Relaxed surfaces of Mg3Hf5B8 (P-6m2)

Miller indices refer to the conventional cell with roughly a = 3.1 Å, c = 24.1 Å. A slab's termination, or an adsorbate's site, needn't be the most stable one. Unless it was free, the lattice is the bulk crystal's, which may come from another functional.

A (0001) slab (8 B, 5 Hf and 3 Mg atoms), relaxed in r2SCAN with the first 12 atoms held:
16
Lattice="3.1484 0 0 -1.5742 2.7266 0 0 0 36.6071" pbc="T T F"
B 1.574 0.909 11.787
B 0 1.818 11.793
Hf 0 0 13.533
B 1.574 0.909 15.269
B 0 1.818 15.27
Hf 0 0 17.006
B 1.574 0.909 18.744
B 0 1.818 18.743
Hf 0 0 20.48
B 1.574 0.909 22.225
B 0 1.818 22.219
Hf 0 0 23.908
Mg 0 1.818 7.467
Hf 0 0 10.109
Mg 0 1.818 26.544
Mg 0 0 29.192
